Relaxed structures: Im-3m W(110) on R-3m Bi4Se3(0001)

7 cells of W(110) on 3 of Bi4Se3(0001), with [1-10] along [1-210]; the film is strained by +0.4% and −4.3% in the plane and +1.7% along its normal. The learned potential PET-MAD placed the film on the substrate, for up to three pairs of terminations. DFT then relaxed up to 6 Å on each side of the interface, with the rest of the substrate held and the rest of the film rigid, and the same atoms of each slab alone.

The interface (Bi12Se9W42), relaxed in r2SCAN+rVV10:
63
Lattice="4.2748 0 0 -2.1374 11.1063 0 0 0 38.4" pbc="T T F"
Bi 2.138 1.234 6.792
Bi 0 4.936 6.792
Bi 2.138 8.638 6.792
Bi 0.002 0 8.54
Bi 2.139 3.702 8.54
Bi 0.002 7.404 8.54
Se 0.001 2.469 11.135
Se 2.139 6.171 11.135
Se 0.001 9.874 11.135
Bi 2.137 1.234 12.637
Bi 0 4.936 12.637
Bi 2.137 8.638 12.637
Se 2.129 3.642 14.255
Se 0.062 0.022 14.633
Se -0.003 7.553 14.582
Bi 0.158 9.855 16.052
Bi 1.737 5.282 16.392
Bi -0.399 3.385 17.587
Se 1.765 1.29 18.375
Se 2.359 9.385 18.392
Se -0.372 6.449 18.462
W 1.049 3.068 20.306
W 3.191 4.659 20.314
W -1.128 7.871 20.404
W -1.134 10.977 20.352
W 3.18 1.469 20.487
W 1.08 6.244 20.496
W 0.98 9.424 20.519
W 3.174 3.077 22.633
W 1.04 4.656 22.629
W 1.045 1.507 22.667
W -1.088 6.239 22.687
W 1.026 7.83 22.677
W -1.128 9.425 22.716
W 1.025 11.011 22.662
W 3.176 1.496 24.944
W 1.034 3.078 24.928
W 3.175 4.659 24.929
W 1.041 6.242 24.948
W -1.102 7.831 24.944
W -1.104 11.012 24.935
W 1.029 9.422 24.96
W 1.035 1.489 27.218
W 3.173 3.076 27.218
W 1.035 4.662 27.218
W -1.102 6.249 27.218
W 1.036 7.836 27.218
W -1.102 9.422 27.218
W 1.035 11.009 27.218
W 3.173 1.487 29.479
W 1.035 3.074 29.479
W 3.173 4.66 29.479
W 1.035 6.247 29.479
W -1.102 7.834 29.479
W 1.035 9.42 29.479
W -1.102 11.007 29.479
W 1.034 1.486 31.668
W 3.171 3.073 31.668
W 1.034 4.66 31.668
W -1.103 6.246 31.668
W 1.034 7.833 31.668
W -1.103 9.419 31.668
W 1.034 11.006 31.668

The strained slab of Im-3m W(110) alone (W42), relaxed in r2SCAN+rVV10:
42
Lattice="4.2748 0 0 -2.1374 11.1063 0 0 0 25.6" pbc="T T F"
W 3.184 1.487 7.146
W 1.047 3.074 7.146
W 3.184 4.66 7.146
W 1.047 6.247 7.147
W -1.091 7.834 7.147
W 1.046 9.42 7.147
W -1.091 11.007 7.146
W 1.046 1.49 9.375
W 3.184 3.077 9.375
W 1.046 4.663 9.375
W -1.091 6.25 9.375
W 1.046 7.836 9.375
W -1.091 9.423 9.375
W 1.046 11.01 9.375
W 3.184 1.49 11.66
W 1.046 3.077 11.66
W 3.184 4.663 11.66
W 1.046 6.25 11.66
W -1.091 7.837 11.66
W 1.046 9.423 11.66
W -1.091 11.01 11.66
W 1.046 1.491 13.937
W 3.184 3.078 13.937
W 1.046 4.665 13.937
W -1.091 6.251 13.937
W 1.046 7.838 13.937
W -1.091 9.424 13.937
W 1.046 11.011 13.937
W 3.183 1.49 16.198
W 1.046 3.076 16.198
W 3.183 4.663 16.198
W 1.046 6.249 16.198
W -1.091 7.836 16.198
W 1.046 9.423 16.198
W -1.091 11.009 16.198
W 1.045 1.489 18.387
W 3.182 3.075 18.387
W 1.045 4.662 18.387
W -1.093 6.249 18.387
W 1.045 7.835 18.387
W -1.093 9.422 18.387
W 1.045 11.008 18.387

The interface (Bi12Se9W42), relaxed in r2SCAN+rVV10:
63
Lattice="4.2748 0 0 -2.1374 11.1063 0 0 0 38.4" pbc="T T F"
Se 0.002 0.004 6.767
Se 2.139 3.707 6.767
Se 0.002 7.409 6.767
Bi 0.003 2.473 8.229
Bi 2.14 6.175 8.229
Bi 0.003 9.877 8.229
Se 2.14 1.237 10.125
Se 0.002 4.939 10.125
Se 2.14 8.642 10.125
Bi 0 0 11.947
Bi 2.137 3.702 11.947
Bi 0 7.404 11.947
Se 2.138 6.148 13.439
Se -0.005 2.498 13.513
Se 0.001 9.844 13.514
Bi 2.12 1.133 15.948
Bi -0.004 5.027 15.949
Bi 2.1 8.443 15.897
Bi 2.137 3.634 17.632
Bi 2.12 10.941 17.653
Bi -0.051 7.352 17.984
W 2.022 0.936 20.445
W 2.027 4.093 20.411
W 2.03 7.272 20.392
W 2.022 10.468 20.436
W -0.112 2.521 20.451
W -0.113 5.678 20.466
W -0.109 8.89 20.464
W -0.112 0.933 22.679
W 2.024 2.513 22.675
W -0.112 4.098 22.668
W 2.025 5.696 22.681
W -0.111 7.275 22.66
W 2.025 8.858 22.683
W -0.112 10.456 22.675
W 2.025 4.102 24.95
W 2.026 7.276 24.945
W 2.024 0.928 24.954
W -0.113 2.517 24.951
W -0.113 5.69 24.952
W -0.113 8.86 24.953
W 2.024 10.448 24.951
W -0.113 0.928 27.227
W 2.025 2.514 27.227
W -0.113 4.101 27.227
W 2.025 5.688 27.227
W -0.113 7.274 27.227
W 2.025 8.861 27.227
W -0.113 10.447 27.227
W 2.024 0.926 29.488
W -0.113 2.513 29.488
W 2.024 4.099 29.488
W -0.113 5.686 29.488
W 2.024 7.272 29.488
W -0.113 8.859 29.488
W 2.024 10.446 29.488
W -0.114 0.925 31.677
W 2.023 2.512 31.677
W -0.114 4.098 31.677
W 2.023 5.685 31.677
W -0.114 7.272 31.677
W 2.023 8.858 31.677
W -0.114 10.445 31.677
